Relaxed surfaces of Ba3Pd2 (P-3m1)

Miller indices refer to the conventional cell with roughly a = 4.6 Å, c = 11.2 Å. A slab's termination, or an adsorbate's site, needn't be the most stable one. Unless it was free, the lattice is the bulk crystal's, which may come from another functional.

A (0001) slab (3 Ba and 2 Pd atoms), relaxed in r2SCAN:
5
Lattice="4.6021 0 0 -2.301 3.9855 0 0 0 22.9" pbc="T T F"
Ba 0 2.657 7.969
Pd 2.301 1.329 9.528
Ba 0 0 11.45
Pd 0 2.657 13.372
Ba 2.301 1.329 14.931

A (01-13) slab (18 Ba and 12 Pd atoms), relaxed in r2SCAN:
30
Lattice="4.6021 0 0 -2.301 16.4377 0 0 0 30.9927" pbc="T T F"
Ba 0.001 4.179 7.973
Pd 2.302 2.215 8.33
Ba 2.302 16.401 8.728
Pd 0.002 14.124 9.23
Ba 2.303 12.122 9.422
Ba 2.301 7.289 10.634
Pd 0 5.206 10.878
Ba 2.302 2.896 11.439
Pd 0.001 0.607 11.876
Ba 0.002 14.943 12.202
Ba 0 10.175 13.348
Pd 2.301 8.069 13.633
Ba 0.001 5.802 14.132
Pd 2.302 3.518 14.631
Ba 0.001 1.432 14.89
Ba 2.3 13.063 16.103
Pd -0.001 10.977 16.362
Ba 2.3 8.693 16.861
Pd 0 6.426 17.359
Ba 2.301 4.32 17.644
Ba -0.002 15.99 18.79
Pd 2.3 13.888 19.117
Ba -0.001 11.599 19.554
Pd 2.301 9.289 20.115
Ba 0 7.206 20.359
Ba -0.002 2.373 21.571
Pd 2.3 0.371 21.763
Ba 2.3 14.532 22.265
Pd -0.001 12.28 22.663
Ba 2.3 10.316 23.02
